Relaxed crystal structures

Ti2PbC (P63/mmc), relaxed in r2SCAN+rVV10:
{"group": "P6_3/mmc", "cell": {"a": 3.206, "c": 13.854}, "sites": [["Ti", "4f", "1/3", "2/3", 0.5779], ["Pb", "2c", "1/3", "2/3", 0.25], ["C", "2a", 0, 0, 0]]}

Ti2CdC (P63/mmc), relaxed in r2SCAN+rVV10:
{"group": "P6_3/mmc", "cell": {"a": 3.078, "c": 14.39}, "sites": [["Ti", "4f", "1/3", "2/3", 0.5785], ["Cd", "2c", "1/3", "2/3", 0.25], ["C", "2a", 0, 0, 0]]}

Sc2PbC (P63/mmc), relaxed in r2SCAN+rVV10:
{"group": "P6_3/mmc", "cell": {"a": 3.398, "c": 14.866}, "sites": [["Sc", "4f", "1/3", "2/3", 0.5806], ["Pb", "2c", "1/3", "2/3", 0.25], ["C", "2a", 0, 0, 0]]}

Sc2InC (P63/mmc), relaxed in r2SCAN+rVV10:
{"group": "P6_3/mmc", "cell": {"a": 3.337, "c": 15.254}, "sites": [["Sc", "4f", "1/3", "2/3", 0.5802], ["In", "2c", "1/3", "2/3", 0.25], ["C", "2a", 0, 0, 0]]}

Zr2InC (P63/mmc), relaxed in PBE:
{"group": "P6_3/mmc", "cell": {"a": 3.366, "c": 15.103}, "sites": [["Zr", "4f", "1/3", "2/3", 0.5818], ["In", "2c", "1/3", "2/3", 0.25], ["C", "2a", 0, 0, 0]]}

Y2PbC (P63/mmc), relaxed in r2SCAN+rVV10:
{"group": "P6_3/mmc", "cell": {"a": 3.643, "c": 15.804}, "sites": [["Y", "4f", "1/3", "2/3", 0.5843], ["Pb", "2c", "1/3", "2/3", 0.25], ["C", "2a", 0, 0, 0]]}

ScCrC2 (P63/mmc), relaxed in PBE:
{"group": "P6_3/mmc", "cell": {"a": 3.25, "c": 9.029}, "sites": [["Sc", "2a", 0, 0, 0], ["Cr", "2c", "1/3", "2/3", 0.25], ["C", "4f", "1/3", "2/3", 0.6654]]}

CaCrC2 (P63/mmc), relaxed in PBE:
{"group": "P6_3/mmc", "cell": {"a": 3.312, "c": 10.027}, "sites": [["Ca", "2a", 0, 0, 0], ["Cr", "2c", "1/3", "2/3", 0.25], ["C", "4f", "1/3", "2/3", 0.6754]]}

Y2TlC (P63/mmc), relaxed in r2SCAN+rVV10:
{"group": "P6_3/mmc", "cell": {"a": 3.609, "c": 16.104}, "sites": [["Y", "4f", "1/3", "2/3", 0.5839], ["Tl", "2c", "1/3", "2/3", 0.25], ["C", "2a", 0, 0, 0]]}

Lu2SnC (P63/mmc), relaxed in r2SCAN+rVV10:
{"group": "P6_3/mmc", "cell": {"a": 3.509, "c": 15.197}, "sites": [["Lu", "4f", "1/3", "2/3", 0.5845], ["Sn", "2c", "1/3", "2/3", 0.25], ["C", "2a", 0, 0, 0]]}

Lu2SnC (P63/mmc), relaxed in PBEsol:
{"group": "P6_3/mmc", "cell": {"a": 3.478, "c": 15.235}, "sites": [["Lu", "4f", "1/3", "2/3", 0.5839], ["Sn", "2c", "1/3", "2/3", 0.25], ["C", "2a", 0, 0, 0]]}

Lu2GeC (P63/mmc), relaxed in r2SCAN+rVV10:
{"group": "P6_3/mmc", "cell": {"a": 3.466, "c": 14.393}, "sites": [["Lu", "4f", "1/3", "2/3", 0.5904], ["Ge", "2c", "1/3", "2/3", 0.25], ["C", "2a", 0, 0, 0]]}

Lu2InC (P63/mmc), relaxed in PBEsol:
{"group": "P6_3/mmc", "cell": {"a": 3.459, "c": 15.709}, "sites": [["Lu", "4f", "1/3", "2/3", 0.5825], ["In", "2c", "1/3", "2/3", 0.25], ["C", "2a", 0, 0, 0]]}

Y2SnC (P63/mmc), relaxed in r2SCAN+rVV10:
{"group": "P6_3/mmc", "cell": {"a": 3.624, "c": 15.666}, "sites": [["Y", "4f", "1/3", "2/3", 0.5855], ["Sn", "2c", "1/3", "2/3", 0.25], ["C", "2a", 0, 0, 0]]}
